Relaxed point defects in SrB2S4 (Cccm)

Each is one defect in a periodic cell, named by the atoms that it adds and removes. Nearby atoms may have rearranged, and its site needn't be the most stable one. Unless it was free, the lattice is the bulk crystal's, which may come from another functional.

One S vacancy (B16S31Sr8, charge +2), loosely relaxed in r2SCAN:
55
Lattice="10.4025 0 0 5.2013 -10.2625 0 5.2013 0 -10.286" pbc="T T T"
B 15.608 -7.673 -10.285
S 16.964 -3.945 -10.283
B 10.165 -2.964 -10.285
B 7.791 -2.463 -10.281
S 11.706 -7.686 -8.858
S 16.907 -7.733 -8.854
S 9.14 -2.572 -8.855
S 14.331 -2.592 -8.844
Sr 10.426 -10.173 -7.684
Sr 7.753 -5.182 -7.685
Sr 15.56 -10.173 -7.626
Sr 12.987 -5.193 -7.644
S 9.093 -7.681 -6.588
S 14.294 -7.676 -6.566
S 6.498 -2.549 -6.576
S 11.695 -2.545 -6.595
B 7.793 -7.713 -5.156
B 10.39 -7.647 -5.156
S 6.503 -6.249 -5.152
S 9.073 -3.979 -5.152
B 12.994 -2.515 -5.155
S 3.911 -1.115 -5.165
S 11.682 -9.112 -5.146
S 16.881 -9.114 -5.144
B 12.996 -7.712 -5.13
B 15.592 -7.647 -5.132
S 11.704 -6.25 -5.133
S 14.274 -3.981 -5.139
B 5.193 -2.582 -5.139
B 10.395 -2.58 -5.148
B 7.793 -2.514 -5.136
S 9.112 -1.113 -5.122
S 9.09 -7.678 -3.722
S 14.294 -7.682 -3.699
S 6.491 -2.546 -3.694
S 11.698 -2.55 -3.714
Sr 10.357 -10.182 -2.659
Sr 15.624 -10.181 -2.602
Sr 7.784 -5.201 -2.644
Sr 12.953 -5.187 -2.602
S 6.507 -7.687 -1.43
S 11.706 -7.735 -1.431
S 3.937 -2.576 -1.426
S 9.133 -2.605 -1.445
S 9.143 -9.155 -0.001
S 14.329 -9.144 0.001
B 5.202 -7.661 0
B 7.808 -7.736 -0.002
B 13.007 -7.746 0
S 3.874 -6.262 -0.002
S 9.08 -6.268 -0.002
S 6.554 -3.909 -0.005
B 8.098 -2.865 -0.001
B 10.478 -2.539 -0.002
S 1.3 -1.068 -0.002

One S vacancy (B16S31Sr8, charge +1, atomic moments summing to 0.4 μB), loosely relaxed in r2SCAN:
55
Lattice="10.4025 0 0 5.2013 -10.2625 0 5.2013 0 -10.286" pbc="T T T"
B 15.612 -7.675 -10.285
S 16.947 -3.939 -10.284
B 7.824 -2.473 -10.283
S 11.708 -7.702 -8.854
S 14.283 -2.56 -8.855
S 9.149 -2.545 -8.852
S 16.908 -7.728 -8.849
Sr 10.41 -10.206 -7.685
Sr 15.575 -10.236 -7.69
Sr 12.988 -5.168 -7.681
Sr 7.794 -5.141 -7.704
S 9.098 -7.684 -6.586
S 14.294 -7.697 -6.569
S 6.495 -2.551 -6.576
S 11.7 -2.553 -6.583
S 16.878 -9.126 -5.151
B 7.794 -7.727 -5.157
B 10.394 -7.657 -5.151
S 6.511 -6.258 -5.154
S 9.073 -3.987 -5.153
S 3.916 -1.114 -5.152
S 11.677 -9.125 -5.138
B 12.997 -7.726 -5.128
B 15.595 -7.657 -5.137
S 11.713 -6.258 -5.131
S 14.273 -3.987 -5.137
B 5.193 -2.587 -5.139
B 10.394 -2.586 -5.147
B 7.797 -2.516 -5.144
B 12.998 -2.516 -5.147
S 9.116 -1.113 -5.138
S 9.091 -7.697 -3.718
S 14.299 -7.684 -3.7
S 6.497 -2.555 -3.706
S 11.694 -2.551 -3.714
Sr 10.369 -10.25 -2.595
Sr 15.609 -10.212 -2.602
Sr 7.782 -5.175 -2.607
Sr 12.998 -5.143 -2.583
S 6.508 -7.701 -1.433
S 11.707 -7.728 -1.437
S 9.085 -2.566 -1.436
S 3.948 -2.545 -1.43
S 9.14 -9.149 0
S 14.324 -9.142 0.001
B 5.205 -7.667 0
B 7.807 -7.738 -0.002
B 13.005 -7.742 -0.001
S 3.878 -6.268 -0.002
S 9.085 -6.273 -0.002
S 6.519 -3.988 -0.001
B 5.12 -2.771 0.001
B 7.953 -2.815 -0.003
B 10.429 -2.543 -0.003
S 1.292 -1.086 -0.001

One Sr vacancy (B16S32Sr7, charge -2), loosely relaxed in r2SCAN:
55
Lattice="10.4025 0 0 5.2013 -10.2625 0 5.2013 0 -10.286" pbc="T T T"
S 19.542 -9.116 -10.276
B 10.41 -7.668 -10.271
B 12.993 -7.695 -10.284
B 13.02 -2.567 -10.283
B 15.603 -2.591 -10.276
S 6.476 -1.147 -10.282
S 11.718 -7.689 -8.868
S 16.91 -7.692 -8.883
S 9.104 -2.572 -8.885
S 14.296 -2.576 -8.871
Sr 7.808 -5.113 -7.722
Sr 13.007 -5.115 -7.741
Sr 10.406 -0.013 -7.723
S 9.09 -7.69 -6.572
S 14.301 -7.694 -6.557
S 6.517 -2.572 -6.572
S 11.71 -2.569 -6.559
S 11.673 -9.115 -5.161
B 7.816 -7.7 -5.156
B 10.399 -7.667 -5.17
B 5.211 -2.595 -5.165
B 7.791 -2.562 -5.159
S 3.937 -1.146 -5.159
S 16.878 -9.109 -5.129
B 12.976 -7.739 -5.116
B 15.598 -7.649 -5.127
S 6.508 -6.24 -5.128
S 11.723 -6.245 -5.14
S 9.099 -4.023 -5.131
S 14.289 -4.016 -5.145
B 10.414 -2.615 -5.127
B 13.037 -2.521 -5.122
S 9.133 -1.153 -5.131
S 9.103 -7.686 -3.706
S 14.301 -7.69 -3.69
S 6.508 -2.577 -3.705
S 11.712 -2.572 -3.693
Sr 7.801 -5.118 -2.563
Sr 13.01 -5.118 -2.564
Sr 5.205 -0.022 -2.607
Sr 10.404 -0.014 -2.527
S 11.708 -7.693 -1.461
S 3.902 -2.571 -1.464
S 6.506 -7.683 -1.448
S 9.104 -2.581 -1.45
S 9.132 -9.107 -0.023
B 13.035 -7.741 -0.036
B 10.411 -7.647 -0.026
S 3.882 -6.247 -0.012
S 9.098 -6.236 -0.022
S 6.511 -4.025 -0.026
S 11.726 -4.016 -0.01
B 5.199 -2.613 -0.031
B 2.578 -2.526 -0.035
S 6.479 -1.154 -0.027

One Sr vacancy (B16S32Sr7, charge -1, atomic moments summing to 0.7 μB), relaxed in r2SCAN:
55
Lattice="10.4025 0 0 5.2013 -10.2625 0 5.2013 0 -10.286" pbc="T T T"
B 10.412 -7.668 -10.272
S 9.081 -6.252 -10.284
B 13.024 -2.563 -10.282
B 15.6 -2.579 -10.277
S 11.713 -7.682 -8.87
S 16.905 -7.688 -8.874
S 9.106 -2.572 -8.88
S 14.3 -2.572 -8.868
Sr 15.605 -10.254 -7.716
Sr 7.795 -5.126 -7.713
Sr 13.007 -5.129 -7.724
S 9.09 -7.685 -6.573
S 14.301 -7.687 -6.56
S 6.519 -2.566 -6.58
S 11.71 -2.571 -6.558
S 11.675 -9.111 -5.15
B 10.397 -7.664 -5.177
S 11.72 -6.255 -5.153
S 14.296 -4.005 -5.152
B 5.215 -2.589 -5.176
B 7.788 -2.557 -5.16
S 3.932 -1.147 -5.152
S 16.879 -9.111 -5.135
B 7.817 -7.718 -5.15
B 12.987 -7.741 -5.117
B 15.597 -7.646 -5.134
S 6.514 -6.247 -5.141
S 9.099 -4.024 -5.14
B 10.414 -2.62 -5.128
B 13.028 -2.521 -5.123
S 9.129 -1.159 -5.133
S 9.103 -7.701 -3.708
S 14.305 -7.696 -3.694
S 6.503 -2.573 -3.713
S 11.708 -2.575 -3.694
Sr 7.806 -5.135 -2.578
Sr 13.014 -5.135 -2.578
Sr 5.198 -0.007 -2.598
Sr 10.417 -0.002 -2.552
S 11.708 -7.69 -1.456
S 3.903 -2.571 -1.458
S 6.509 -7.697 -1.446
S 9.106 -2.572 -1.446
S 9.136 -9.11 -0.016
S 14.337 -9.107 -0.006
B 7.791 -7.71 0
B 13.021 -7.734 -0.026
B 10.413 -7.649 -0.02
S 9.092 -6.246 -0.017
S 6.517 -4.02 -0.015
S 11.727 -4.003 -0.004
B 5.198 -2.613 -0.026
B 2.586 -2.521 -0.026
S 6.48 -1.155 -0.015
S 1.276 -1.143 -0.001

One B vacancy (B15S32Sr8, charge -3), loosely relaxed in r2SCAN:
55
Lattice="10.4025 0 0 5.2013 -10.2625 0 5.2013 0 -10.286" pbc="T T T"
S 19.246 -9.386 -10.284
S 14.362 -9.161 -10.273
B 15.614 -7.68 -10.281
B 12.956 -2.526 -10.285
S 9.058 -2.596 -8.85
S 14.257 -2.542 -8.85
S 16.892 -7.704 -8.837
S 11.913 -7.751 -8.7
Sr 10.374 -10.08 -7.894
Sr 7.787 -5.181 -7.816
Sr 13 -5.224 -7.781
Sr 15.606 -10.225 -7.737
S 9.111 -7.663 -6.587
S 14.395 -7.681 -6.555
S 11.694 -2.565 -6.567
S 6.498 -2.538 -6.586
S 11.72 -9.124 -5.186
B 13.051 -7.725 -5.167
B 10.45 -7.644 -5.191
S 11.773 -6.248 -5.171
B 5.197 -2.584 -5.157
B 7.797 -2.514 -5.152
S 3.926 -1.114 -5.165
S 16.923 -9.121 -5.106
B 7.851 -7.723 -5.125
B 15.65 -7.645 -5.108
S 6.571 -6.248 -5.116
S 9.072 -3.984 -5.143
S 14.274 -3.984 -5.141
B 10.399 -2.585 -5.124
B 13 -2.515 -5.134
S 9.127 -1.115 -5.117
S 9.199 -7.678 -3.742
S 14.313 -7.665 -3.708
S 6.493 -2.563 -3.716
S 11.7 -2.539 -3.698
Sr 10.393 -10.221 -2.541
Sr 7.798 -5.229 -2.508
Sr 12.992 -5.19 -2.469
Sr 15.57 -10.088 -2.392
S 6.748 -7.774 -1.616
S 11.691 -7.705 -1.443
S 3.857 -2.596 -1.437
S 9.055 -2.541 -1.436
B 7.704 -7.754 -0.005
B 13.124 -7.753 0
S 9.101 -6.265 -0.003
S 3.751 -6.182 -0.008
S 6.505 -4.016 -0.001
S 11.631 -3.986 0
B 2.551 -2.564 0.001
B 5.158 -2.64 -0.002
B 10.351 -2.568 -0.002
S 6.394 -1.168 0
S 1.272 -1.137 -0.002

One B vacancy (B15S32Sr8, charge -2, atomic moments summing to 0.6 μB), loosely relaxed in r2SCAN:
55
Lattice="10.4025 0 0 5.2013 -10.2625 0 5.2013 0 -10.286" pbc="T T T"
B 18.291 -7.78 -10.268
B 15.613 -7.668 -10.259
S 11.719 -4.012 -10.284
S 16.865 -3.997 -10.281
B 7.771 -2.561 -10.277
B 10.373 -2.634 -10.281
S 14.345 -9.141 -10.233
S 8.995 -6.258 -10.235
S 14.272 -2.533 -8.855
S 11.811 -7.666 -8.821
S 16.895 -7.719 -8.822
S 9.075 -2.595 -8.844
Sr 10.356 -10.125 -7.87
Sr 7.77 -5.156 -7.764
Sr 13.026 -5.156 -7.758
Sr 15.619 -10.249 -7.717
S 9.103 -7.663 -6.586
S 14.356 -7.682 -6.571
S 11.695 -2.567 -6.564
S 6.499 -2.529 -6.586
S 11.704 -9.119 -5.204
B 13.032 -7.721 -5.166
B 10.438 -7.639 -5.187
S 11.76 -6.241 -5.166
B 5.199 -2.579 -5.155
S 3.922 -1.112 -5.163
S 16.908 -9.122 -5.12
B 7.835 -7.724 -5.129
B 15.632 -7.65 -5.126
S 6.551 -6.252 -5.12
S 9.068 -3.986 -5.138
S 14.28 -3.984 -5.135
B 10.399 -2.592 -5.12
B 7.796 -2.511 -5.148
B 13.001 -2.517 -5.132
S 9.13 -1.117 -5.117
S 9.176 -7.681 -3.737
S 14.306 -7.682 -3.717
S 6.493 -2.554 -3.712
S 11.704 -2.551 -3.694
Sr 10.393 -10.226 -2.547
Sr 7.804 -5.201 -2.523
Sr 13.016 -5.187 -2.484
Sr 15.573 -10.156 -2.448
S 6.738 -7.798 -1.617
S 11.693 -7.688 -1.418
S 3.874 -2.597 -1.43
S 9.074 -2.552 -1.439
S 14.075 -9.371 -0.034
B 7.74 -7.731 -0.037
S 9.103 -6.255 -0.002
B 10.368 -2.579 -0.005
B 7.771 -2.525 -0.006
S 6.416 -1.161 -0.003
S 1.281 -1.143 -0.003

One interstitial S atom (B16S33Sr8, charge -2), loosely relaxed in r2SCAN:
57
Lattice="10.4025 0 0 5.2013 -10.2625 0 5.2013 0 -10.286" pbc="T T T"
S 11.662 -1.335 -10.16
B 10.581 -3.085 -10.103
B 7.734 -2.279 -10.139
S 11.717 -7.689 -8.956
S 14.37 -2.542 -8.985
S 16.915 -7.76 -8.925
S 10.217 -3.902 -8.489
S 8.131 -1.685 -8.424
Sr 5.551 -0.144 -7.855
Sr 7.738 -5.01 -7.793
Sr 12.832 -5.016 -7.828
Sr 10.398 -0.064 -7.767
S 9.125 -7.78 -6.651
S 14.296 -7.654 -6.643
S 6.3 -2.688 -6.369
S 11.834 -2.439 -6.407
S 11.726 -9.161 -5.173
S 16.849 -9.146 -5.233
B 7.823 -7.796 -5.235
B 10.408 -7.735 -5.211
B 13.006 -7.719 -5.197
B 15.606 -7.643 -5.225
S 6.572 -6.292 -5.227
S 11.691 -6.291 -5.176
S 9.093 -3.986 -5.202
S 9.062 -1.149 -5.158
B 7.747 -2.572 -5.102
B 10.407 -2.578 -5.121
S 14.194 -4.032 -4.943
B 5.143 -2.678 -4.888
B 12.998 -2.486 -4.922
S 3.951 -1.14 -4.891
S 9.106 -7.836 -3.781
S 14.317 -7.627 -3.775
S 6.553 -2.655 -3.564
S 11.609 -2.572 -3.591
Sr 7.995 -5.251 -2.755
Sr 15.505 -10.185 -2.728
Sr 12.958 -5.125 -2.491
Sr 5.249 -0.149 -2.432
S 9.125 -2.507 -1.605
S 11.71 -7.794 -1.522
S 6.509 -7.69 -1.526
S 3.964 -2.691 -1.082
S 6.847 -4.16 -0.399
S 1.197 -1.005 -0.413
B 10.415 -2.518 -0.186
S 14.347 -9.204 -0.062
S 9.119 -9.141 -0.063
B 13.009 -7.829 -0.079
B 5.197 -7.705 -0.088
B 7.819 -7.722 -0.097
B 10.419 -7.713 -0.07
S 3.829 -6.362 -0.088
S 9.142 -6.288 -0.086
B 7.884 -2.568 -0.147
S 11.719 -3.894 -0.002

One interstitial S atom (B16S33Sr8, charge -1, atomic moments summing to 0.6 μB), loosely relaxed in r2SCAN:
57
Lattice="10.4025 0 0 5.2013 -10.2625 0 5.2013 0 -10.286" pbc="T T T"
S 16.941 -3.929 -10.283
B 10.558 -2.941 -10.247
B 7.727 -2.344 -10.215
S 11.679 -1.307 -10.24
S 11.712 -7.715 -8.924
S 16.918 -7.743 -8.908
S 14.334 -2.594 -8.944
S 10.07 -3.625 -8.582
S 8.265 -1.815 -8.502
Sr 7.729 -5.115 -7.785
Sr 12.813 -5.033 -7.783
Sr 5.405 -0.115 -7.772
Sr 10.452 -0.022 -7.764
S 9.12 -7.777 -6.641
S 14.3 -7.655 -6.636
S 6.338 -2.693 -6.417
S 11.848 -2.444 -6.423
S 11.725 -9.161 -5.168
S 16.856 -9.152 -5.211
B 7.817 -7.795 -5.214
B 10.41 -7.729 -5.199
B 13.011 -7.724 -5.192
B 15.605 -7.654 -5.211
S 6.566 -6.296 -5.207
S 11.694 -6.29 -5.167
S 9.114 -3.994 -5.223
S 9.085 -1.152 -5.179
B 7.771 -2.576 -5.126
B 10.425 -2.578 -5.126
S 14.219 -4.03 -4.977
B 5.171 -2.677 -4.937
B 13.021 -2.49 -4.946
S 3.973 -1.139 -4.944
S 9.11 -7.819 -3.77
S 14.314 -7.651 -3.766
S 6.566 -2.647 -3.597
S 11.639 -2.561 -3.601
Sr 15.522 -10.218 -2.686
Sr 7.972 -5.236 -2.72
Sr 12.976 -5.132 -2.513
Sr 5.255 -0.102 -2.489
S 9.134 -2.565 -1.561
S 11.712 -7.758 -1.496
S 6.515 -7.718 -1.5
S 3.932 -2.631 -1.209
S 6.766 -4.178 -0.344
S 1.164 -1.032 -0.273
B 13.015 -7.804 -0.059
B 5.205 -7.718 -0.067
B 7.818 -7.737 -0.067
B 10.413 -7.697 -0.051
S 3.863 -6.347 -0.07
S 9.119 -6.284 -0.051
B 7.872 -2.604 -0.121
B 10.399 -2.574 -0.121
S 14.333 -9.2 -0.042
S 9.131 -9.144 -0.049

One interstitial Sr atom (B16S32Sr9, charge +2), loosely relaxed in r2SCAN:
57
Lattice="10.4025 0 0 5.2013 -10.2625 0 5.2013 0 -10.286" pbc="T T T"
S 14.3 -9.087 -10.254
B 15.624 -7.677 -10.274
B 10.374 -2.535 -10.272
B 13.012 -7.665 -10.248
S 14.335 -6.209 -10.23
S 11.666 -3.998 -10.222
B 12.984 -2.535 -10.244
S 11.69 -1.119 -10.247
S 16.955 -7.749 -8.865
S 9.034 -2.471 -8.866
S 11.658 -7.602 -8.832
S 14.34 -2.598 -8.835
Sr 10.399 -10.23 -7.752
Sr 15.593 -10.228 -7.699
Sr 9.762 -5.1 -7.723
Sr 13.005 -5.102 -7.726
Sr 16.241 -5.102 -7.738
S 9.05 -7.735 -6.594
S 14.344 -7.604 -6.628
S 11.651 -2.606 -6.625
S 6.547 -2.473 -6.59
S 11.7 -9.084 -5.207
B 10.38 -7.667 -5.184
B 12.993 -7.666 -5.21
S 11.672 -6.206 -5.231
S 14.324 -4 -5.226
B 5.211 -2.54 -5.184
B 13.002 -2.538 -5.211
S 3.893 -1.121 -5.205
S 16.856 -9.094 -5.133
B 7.792 -7.719 -5.128
B 15.606 -7.612 -5.126
S 6.543 -6.23 -5.074
S 9.053 -3.978 -5.083
B 10.392 -2.593 -5.12
B 7.802 -2.49 -5.126
S 9.139 -1.113 -5.127
S 14.26 -7.649 -3.754
S 11.738 -2.555 -3.751
S 9.115 -7.678 -3.727
S 6.473 -2.53 -3.726
Sr 10.397 -10.231 -2.587
Sr 15.597 -10.229 -2.584
Sr 12.998 -5.108 -2.637
Sr 7.795 -5.108 -2.529
S 11.687 -7.684 -1.444
S 6.543 -7.648 -1.417
S 3.911 -2.526 -1.443
S 9.044 -2.55 -1.42
S 3.853 -6.233 -0.09
S 11.734 -3.972 -0.105
B 10.393 -2.584 -0.056
S 14.351 -9.098 -0.043
B 13.011 -7.723 -0.044
B 5.197 -7.617 -0.047
B 2.579 -2.486 -0.047
S 1.243 -1.106 -0.048

One interstitial B atom (B17S32Sr8, charge +3), loosely relaxed in r2SCAN:
57
Lattice="10.4025 0 0 5.2013 -10.2625 0 5.2013 0 -10.286" pbc="T T T"
S 14.313 -9.141 -10.278
S 19.522 -9.123 -10.27
B 10.4 -7.652 -10.284
B 18.201 -7.727 -10.283
S 9.07 -6.246 -10.284
B 15.436 -2.604 -10.275
B 12.918 -2.378 -10.17
S 11.486 -3.833 -9.886
S 11.704 -7.66 -8.853
S 16.884 -7.648 -8.864
S 14.238 -2.485 -8.788
S 9.179 -2.442 -8.638
B 10.768 -3.176 -8.275
Sr 10.484 -10.185 -7.713
Sr 15.741 -10.124 -7.685
Sr 7.789 -5.237 -7.697
Sr 13.318 -5.342 -7.624
S 11.66 -2.949 -6.781
S 14.356 -7.808 -6.553
S 9.126 -7.737 -6.593
S 6.529 -2.599 -6.592
B 10.428 -2.729 -5.264
S 9.245 -1.223 -5.253
S 11.709 -9.181 -5.154
B 10.439 -7.692 -5.173
S 6.541 -6.317 -5.154
S 11.779 -6.31 -5.183
S 9.098 -4.079 -5.166
B 7.867 -2.569 -5.179
S 16.949 -9.189 -5.096
B 7.847 -7.772 -5.145
B 13.032 -7.796 -5.139
B 15.65 -7.733 -5.118
B 5.332 -2.626 -5.117
S 3.957 -1.201 -5.071
S 14.435 -4.071 -4.947
B 13.357 -2.638 -4.64
S 11.722 -2.676 -3.787
S 14.324 -7.751 -3.703
S 9.152 -7.696 -3.727
S 6.605 -2.526 -3.705
Sr 10.411 -10.159 -2.62
Sr 15.492 -10.236 -2.639
Sr 12.971 -5.338 -2.586
Sr 7.82 -5.249 -2.64
S 3.806 -2.553 -1.487
S 6.483 -7.712 -1.441
S 11.703 -7.734 -1.43
S 8.901 -2.605 -1.358
B 2.19 -2.575 -0.569
S 1.165 -1.15 -0.157
S 11.587 -4.016 -0.126
S 6.373 -1.021 -0.066
B 7.78 -7.743 -0.013
B 10.388 -7.67 -0.016
S 9.059 -6.266 -0.045
B 4.979 -2.366 -0.019

One interstitial B atom (B17S32Sr8, charge +2, atomic moments summing to 0.5 μB), loosely relaxed in r2SCAN:
57
Lattice="10.4025 0 0 5.2013 -10.2625 0 5.2013 0 -10.286" pbc="T T T"
S 14.327 -9.134 -10.277
B 15.596 -7.658 -10.284
B 15.44 -2.621 -10.28
B 10.203 -2.368 -10.236
B 12.897 -2.433 -10.159
S 11.514 -3.865 -9.897
S 11.699 -7.696 -8.872
S 16.907 -7.644 -8.86
S 14.249 -2.514 -8.788
S 9.122 -2.393 -8.669
B 10.625 -3.423 -8.232
Sr 10.467 -10.246 -7.717
Sr 15.714 -10.158 -7.677
Sr 7.92 -5.16 -7.75
Sr 13.148 -5.261 -7.646
S 11.612 -2.732 -6.831
S 9.134 -7.753 -6.588
S 14.349 -7.745 -6.568
S 6.542 -2.606 -6.583
B 10.453 -2.7 -5.282
B 7.841 -7.77 -5.151
B 10.438 -7.706 -5.163
S 6.566 -6.296 -5.171
S 11.758 -6.306 -5.156
S 9.123 -4.065 -5.155
B 7.872 -2.572 -5.162
S 9.221 -1.207 -5.211
S 11.724 -9.177 -5.149
S 16.929 -9.171 -5.113
B 13.038 -7.775 -5.145
B 15.653 -7.696 -5.139
B 5.33 -2.636 -5.122
S 3.981 -1.192 -5.073
S 14.408 -4.064 -5.008
B 13.329 -2.622 -4.713
S 11.731 -2.643 -3.795
S 9.144 -7.723 -3.724
S 14.336 -7.723 -3.714
S 6.594 -2.567 -3.697
Sr 10.432 -10.215 -2.59
Sr 12.991 -5.279 -2.588
Sr 7.828 -5.228 -2.608
Sr 10.317 -0.005 -2.63
S 6.501 -7.722 -1.455
S 3.836 -2.568 -1.45
S 11.697 -7.716 -1.432
S 8.904 -2.607 -1.363
B 2.245 -2.596 -0.482
S 11.59 -4.036 -0.122
S 1.174 -1.169 -0.138
S 14.32 -9.138 -0.001
B 5.202 -7.671 -0.023
B 7.796 -7.745 -0.018
B 13.002 -7.73 -0.006
S 3.881 -6.265 -0.045
S 9.06 -6.261 -0.019
S 6.391 -1.032 -0.023

S in place of one Sr atom (B16S33Sr7, charge -2), loosely relaxed in r2SCAN:
56
Lattice="10.4025 0 0 5.2013 -10.2625 0 5.2013 0 -10.286" pbc="T T T"
S 19.556 -9.129 -10.251
B 13.038 -7.751 -10.261
S 9.149 -6.259 -10.278
S 14.404 -9.137 -10.245
B 10.455 -7.705 -10.249
S 14.332 -2.792 -8.965
S 16.954 -7.641 -8.865
S 9.134 -2.517 -8.915
S 11.755 -7.762 -8.847
Sr 13.018 -5.232 -7.759
Sr 7.778 -5.025 -7.736
Sr 10.867 -0.019 -7.644
S 3.675 -0.27 -6.901
S 6.474 -2.487 -6.588
S 14.331 -7.733 -6.517
S 9.104 -7.382 -6.52
S 11.675 -2.738 -6.537
S 11.629 -9.061 -5.17
B 5.218 -2.641 -5.189
B 7.765 -2.495 -5.171
S 9.163 -1.142 -5.164
B 12.989 -7.74 -5.096
B 7.83 -7.557 -5.119
B 10.417 -7.558 -5.144
B 15.597 -7.609 -5.068
S 6.466 -6.154 -5.091
S 11.787 -6.201 -5.105
S 14.31 -4.063 -5.129
S 9.003 -4.001 -5.122
B 10.362 -2.662 -5.108
B 12.944 -2.691 -5.115
S 3.81 -1.205 -5.15
S 16.923 -9.001 -5.047
S 9.131 -7.604 -3.674
S 11.668 -2.659 -3.672
S 6.469 -2.512 -3.722
S 14.292 -7.711 -3.646
Sr 10.435 -10.185 -2.586
Sr 7.776 -5.135 -2.558
Sr 13.07 -5.159 -2.543
Sr 10.414 -0.009 -2.522
S 9.127 -2.624 -1.519
S 3.922 -2.528 -1.5
S 6.549 -7.736 -1.427
S 11.748 -7.68 -1.439
S 6.49 -4.06 -0.059
S 11.796 -4.041 -0.062
B 7.848 -2.655 -0.057
B 10.429 -2.671 -0.06
B 5.219 -2.606 -0.06
B 2.605 -2.508 -0.06
S 6.55 -1.195 -0.058
B 10.446 -7.656 -0.003
B 13.077 -7.725 -0.013
S 9.115 -6.268 -0.028
S 1.255 -1.18 -0.009

S in place of one Sr atom (B16S33Sr7, charge -4), loosely relaxed in r2SCAN:
56
Lattice="10.4025 0 0 5.2013 -10.2625 0 5.2013 0 -10.286" pbc="T T T"
S 9.078 -2.647 -8.956
S 16.869 -7.673 -8.92
S 11.654 -7.518 -8.944
S 14.271 -2.582 -8.929
Sr 7.805 -5.169 -7.715
Sr 12.972 -5.103 -7.732
S 7.375 0 -7.697
Sr 9.986 0 -7.708
S 9.077 -7.706 -6.508
S 14.271 -7.611 -6.482
S 6.476 -2.775 -6.503
S 11.668 -2.582 -6.521
S 3.933 -1.209 -5.156
S 16.822 -9.076 -5.114
B 7.78 -7.695 -5.112
B 10.372 -7.644 -5.068
B 15.569 -7.584 -5.085
S 6.511 -6.207 -5.115
S 11.676 -6.204 -5.107
S 9.092 -4.095 -5.098
S 14.233 -4.074 -5.121
B 5.187 -2.694 -5.124
B 10.387 -2.664 -5.066
B 7.761 -2.648 -5.117
B 13.003 -2.557 -5.105
S 9.105 -1.244 -5.056
S 11.64 -9.054 -4.978
B 12.947 -7.691 -5.049
S 6.467 -2.619 -3.657
S 11.701 -2.58 -3.654
S 9.045 -7.675 -3.64
S 14.285 -7.641 -3.633
Sr 7.773 -5.14 -2.581
Sr 12.954 -5.126 -2.583
Sr 5.167 0 -2.591
Sr 10.356 -0.002 -2.549
S 11.679 -7.652 -1.5
S 6.467 -7.65 -1.5
S 3.871 -2.601 -1.518
S 9.046 -2.596 -1.512
S 9.101 -9.028 -0.082
B 12.989 -7.694 -0.064
B 10.376 -7.597 -0.075
S 3.828 -6.185 -0.055
S 9.07 -6.175 -0.052
S 6.494 -4.064 -0.064
B 5.164 -2.672 -0.078
B 2.54 -2.562 -0.089
B 10.369 -2.628 -0.076
S 1.222 -1.208 -0.149
S 14.313 -9.057 -0.012
B 5.172 -7.579 -0.043
B 7.75 -7.629 -0.036
S 11.683 -4.06 -0.043
B 7.775 -2.587 -0.043
S 6.43 -1.193 -0.036

S in place of one Sr atom (B16S33Sr7, charge -1, atomic moments summing to 0.7 μB), relaxed in r2SCAN:
56
Lattice="10.4025 0 0 5.2013 -10.2625 0 5.2013 0 -10.286" pbc="T T T"
B 18.265 -7.721 -10.273
B 15.64 -7.638 -10.272
S 9.136 -6.251 -10.264
S 6.466 -1.14 -10.272
S 14.385 -9.115 -10.247
S 19.55 -9.122 -10.224
B 10.446 -7.691 -10.228
B 13.024 -7.725 -10.245
S 14.316 -2.699 -8.896
S 9.122 -2.529 -8.895
S 11.746 -7.748 -8.826
S 16.939 -7.655 -8.842
Sr 15.788 -10.24 -7.694
Sr 12.994 -5.228 -7.745
Sr 7.834 -5.116 -7.723
S 3.815 -0.287 -7.142
S 11.65 -2.678 -6.605
S 6.532 -2.559 -6.635
S 14.326 -7.723 -6.513
S 9.111 -7.633 -6.506
B 5.263 -2.66 -5.258
S 3.877 -1.163 -5.331
S 14.289 -4.009 -5.175
B 12.942 -2.619 -5.216
B 7.79 -2.523 -5.185
S 9.141 -1.139 -5.158
S 11.684 -9.113 -5.105
S 16.898 -9.086 -5.051
B 7.825 -7.677 -5.089
B 10.428 -7.657 -5.101
B 13.003 -7.743 -5.077
B 15.609 -7.634 -5.08
S 6.52 -6.222 -5.102
S 11.749 -6.245 -5.104
S 9.054 -4.01 -5.109
B 10.375 -2.626 -5.132
S 6.459 -2.525 -3.764
S 11.721 -2.572 -3.735
S 9.121 -7.672 -3.648
S 14.316 -7.676 -3.643
Sr 7.784 -5.141 -2.552
Sr 10.478 -10.189 -2.534
Sr 15.593 -10.247 -2.496
Sr 13.046 -5.136 -2.542
S 9.121 -2.595 -1.465
S 3.915 -2.521 -1.48
S 6.536 -7.712 -1.407
S 11.745 -7.663 -1.418
S 9.111 -6.246 -0.005
S 6.505 -4.023 -0.036
S 11.768 -4.006 -0.025
B 5.211 -2.589 -0.038
B 7.828 -2.594 -0.021
B 10.434 -2.608 -0.016
B 2.597 -2.492 -0.038
S 6.529 -1.158 -0.019
